Relaxed point defects in Pb2Lu2O7 (Fd-3m)

Each is one defect in a periodic cell, named by the atoms that it adds and removes. Nearby atoms may have rearranged, and its site needn't be the most stable one. Unless it was free, the lattice is the bulk crystal's, which may come from another functional.

One O vacancy (Lu16O55Pb16, charge +2), loosely relaxed in r2SCAN:
87
Lattice="0 10.5587 0 -10.5587 0 0 0 0 10.5587" pbc="T T T"
Pb -5.297 5.249 0.023
Lu -0.025 5.292 0
O -6.545 3.721 1.136
O -1.333 9.23 1.07
O -4.05 1.317 1.322
O -1.103 1.318 1.321
O -9.227 3.686 1.329
O -9.241 6.6 1.32
O -6.391 6.596 1.32
O -1.528 6.597 1.32
O -3.964 8.93 1.28
O -9.229 9.51 1.312
O -3.962 4.264 1.359
O -6.546 9.47 1.503
O -1.332 3.966 1.57
Pb -0.041 2.641 2.643
Pb -5.298 7.945 2.617
Lu -0.027 7.903 2.64
Lu -2.653 10.552 2.646
Lu -7.948 5.299 2.692
Pb -2.617 5.323 2.65
Pb -7.975 10.497 2.698
Lu -5.106 2.758 2.761
O -6.543 1.133 3.722
O -9.225 1.329 3.687
O -3.971 6.62 3.695
O -6.611 6.907 3.934
O -4.241 9.279 3.917
O -1.338 9.252 3.945
O -1.332 1.568 3.968
O -9.522 3.953 3.953
O -6.58 4.008 4.009
O -3.646 3.988 3.991
O -1.309 6.381 3.967
O -9.02 9.215 3.983
O -9.219 6.571 4.222
O -3.962 1.357 4.267
Pb -5.297 0.022 5.251
Pb -2.615 2.648 5.326
Lu -7.946 2.692 5.301
Lu -5.25 5.304 5.305
Pb -0.014 5.282 5.284
Pb -7.923 7.898 5.3
Lu -2.643 7.931 5.265
Lu -0.026 10.556 5.295
O -6.611 9.264 6.291
O -1.308 3.965 6.385
O -9.241 1.32 6.598
O -6.391 1.319 6.597
O -1.528 1.318 6.6
O -3.969 3.693 6.624
O -9.219 4.222 6.573
O -6.804 6.598 6.6
O -3.929 6.6 6.601
O -1.069 6.597 6.6
O -9.218 8.975 6.626
O -3.97 9.502 6.576
O -1.308 9.23 6.815
O -6.61 3.933 6.909
Pb -5.298 2.615 7.948
Lu -0.025 2.638 7.904
Pb -7.922 5.298 7.9
Lu -2.643 5.264 7.934
Lu -5.253 7.893 7.896
Pb -0.012 7.913 7.915
Lu -7.948 10.509 7.899
Pb -2.616 10.548 7.873
O -3.963 1.278 8.933
O -9.218 6.623 8.977
O -1.333 1.066 9.232
O -9.02 3.982 9.216
O -1.308 6.813 9.233
O -9.521 9.245 9.247
O -6.582 9.19 9.19
O -3.646 9.206 9.208
O -4.242 3.915 9.281
O -1.339 3.941 9.255
O -6.611 6.288 9.266
O -9.229 1.31 9.512
O -6.547 1.501 9.472
O -3.969 6.573 9.504
Lu -5.107 10.436 10.438
Pb -7.976 2.697 10.498
Lu -7.945 7.896 10.509
Pb -2.617 7.87 10.55
Lu -2.656 2.641 10.555
Pb -0.041 10.556 10.558

One O vacancy (Lu16O55Pb16), loosely relaxed in r2SCAN:
87
Lattice="0 10.5587 0 -10.5587 0 0 0 0 10.5587" pbc="T T T"
Lu -2.642 2.625 0.014
Pb -5.331 5.217 0.04
Lu -10.522 5.252 0.022
Pb -8.015 2.429 0.208
O -1.382 9.262 1.041
O -6.555 3.772 1.174
O -4.035 1.318 1.321
O -1.011 1.318 1.32
O -9.216 6.597 1.321
O -6.399 6.596 1.321
O -1.489 6.598 1.321
O -3.961 8.928 1.268
O -9.289 9.368 1.254
O -9.287 3.823 1.387
O -3.958 4.267 1.372
O -6.556 9.419 1.468
O -1.38 3.935 1.598
Pb -8.014 0.206 2.43
Lu -2.64 0.01 2.628
Lu -10.523 7.942 2.62
Pb -5.332 7.976 2.603
Pb -0.025 2.678 2.678
Lu -7.943 5.285 2.664
Pb -2.623 5.34 2.653
Lu -5.12 2.777 2.778
O -3.968 6.66 3.671
O -6.554 1.172 3.771
O -9.288 1.385 3.824
O -1.381 1.598 3.935
O -8.878 9.332 3.863
O -4.233 9.3 3.897
O -1.309 9.259 3.938
O -9.48 3.999 4
O -6.577 4.012 4.014
O -3.674 4.018 4.021
O -1.323 6.367 3.987
O -6.585 6.883 3.958
O -9.252 6.643 4.201
O -3.959 1.371 4.268
Pb -5.333 0.037 5.218
Pb -7.918 7.964 5.233
Lu -10.522 0.02 5.254
Lu -7.942 2.664 5.287
Pb -2.622 2.652 5.342
Pb -10.549 5.301 5.303
Lu -5.289 5.313 5.314
Lu -2.64 7.942 5.256
O -6.585 9.242 6.313
O -1.321 3.983 6.372
O -3.969 9.528 6.537
O -9.216 1.32 6.597
O -6.4 1.319 6.597
O -1.489 1.317 6.599
O -9.251 4.2 6.645
O -6.896 6.598 6.601
O -3.943 6.601 6.602
O -1.069 6.596 6.6
O -9.253 8.996 6.552
O -3.966 3.668 6.665
O -1.322 9.21 6.829
O -6.583 3.956 6.886
Lu -10.523 2.617 7.943
Lu -2.64 5.255 7.944
Pb -10.549 7.893 7.895
Lu -5.293 7.885 7.888
Lu -7.943 10.537 7.911
Pb -2.622 10.543 7.857
Pb -5.333 2.599 7.978
Pb -7.916 5.231 7.968
O -3.959 1.266 8.929
O -9.253 6.551 8.998
O -6.584 6.31 9.245
O -1.322 6.827 9.215
O -9.478 9.196 9.198
O -6.581 9.185 9.186
O -3.675 9.178 9.18
O -1.38 1.039 9.263
O -8.877 3.863 9.334
O -4.234 3.894 9.302
O -1.309 3.934 9.262
O -9.29 1.252 9.373
O -6.557 1.465 9.421
O -3.967 6.533 9.529
Lu -5.122 10.42 10.421
Lu -7.942 7.907 10.537
Pb -2.623 7.855 10.547
Pb -0.024 10.518 10.521

One O vacancy (Lu16O55Pb16, charge +1, atomic moments summing to 0.8 μB), loosely relaxed in r2SCAN:
87
Lattice="0 10.5587 0 -10.5587 0 0 0 0 10.5587" pbc="T T T"
Lu -2.649 2.631 0.008
Pb -5.318 5.232 0.032
Lu -10.543 5.272 0.009
Pb -8.004 2.546 0.091
O -1.369 9.251 1.055
O -6.556 3.753 1.162
O -4.035 1.318 1.321
O -1.044 1.318 1.321
O -9.224 6.598 1.321
O -6.397 6.597 1.32
O -1.502 6.597 1.321
O -3.97 8.924 1.267
O -9.269 9.426 1.278
O -9.271 3.768 1.361
O -3.968 4.271 1.373
O -6.556 9.44 1.481
O -1.369 3.945 1.585
Pb -8.003 0.087 2.549
Lu -2.646 0.004 2.634
Lu -10.544 7.922 2.633
Pb -5.319 7.962 2.609
Pb -0.04 2.666 2.667
Lu -7.942 5.293 2.677
Pb -2.621 5.336 2.654
Lu -5.116 2.772 2.772
O -3.966 6.649 3.685
O -6.554 1.158 3.752
O -9.268 1.36 3.768
O -1.368 1.583 3.947
O -6.593 6.888 3.949
O -8.927 9.28 3.916
O -4.238 9.298 3.899
O -1.314 9.255 3.941
O -9.499 3.979 3.981
O -6.579 4.009 4.011
O -3.663 4.008 4.011
O -1.312 6.374 3.976
O -9.237 6.614 4.21
O -3.969 1.372 4.273
Pb -5.318 0.03 5.233
Lu -10.544 0.006 5.275
Lu -7.941 2.677 5.295
Pb -2.62 2.651 5.338
Lu -5.268 5.307 5.308
Pb 0 5.295 5.297
Pb -7.917 7.934 5.263
Lu -2.638 7.938 5.259
O -6.593 9.25 6.308
O -1.311 3.972 6.379
O -3.966 9.514 6.548
O -9.224 1.32 6.596
O -6.398 1.319 6.597
O -1.503 1.317 6.599
O -9.236 4.208 6.617
O -6.855 6.598 6.6
O -3.938 6.6 6.602
O -1.071 6.596 6.6
O -9.237 8.988 6.583
O -3.964 3.682 6.654
O -1.312 9.222 6.822
O -6.591 3.948 6.89
Lu -10.543 2.629 7.924
Pb -7.916 5.261 7.937
Lu -2.638 5.258 7.941
Pb -10.558 7.899 7.902
Lu -5.271 7.89 7.894
Lu -7.942 10.524 7.902
Pb -2.62 10.544 7.861
Pb -5.319 2.608 7.964
O -3.969 1.265 8.925
O -9.237 6.58 8.991
O -1.311 6.82 9.226
O -9.498 9.217 9.218
O -6.582 9.189 9.189
O -3.663 9.188 9.19
O -1.369 1.052 9.253
O -8.925 3.915 9.283
O -4.239 3.897 9.3
O -1.314 3.937 9.259
O -6.591 6.306 9.251
O -9.271 1.278 9.428
O -6.556 1.478 9.442
O -3.964 6.544 9.516
Lu -5.118 10.426 10.427
Lu -7.94 7.901 10.523
Pb -2.621 7.859 10.547
Pb -0.039 10.531 10.533
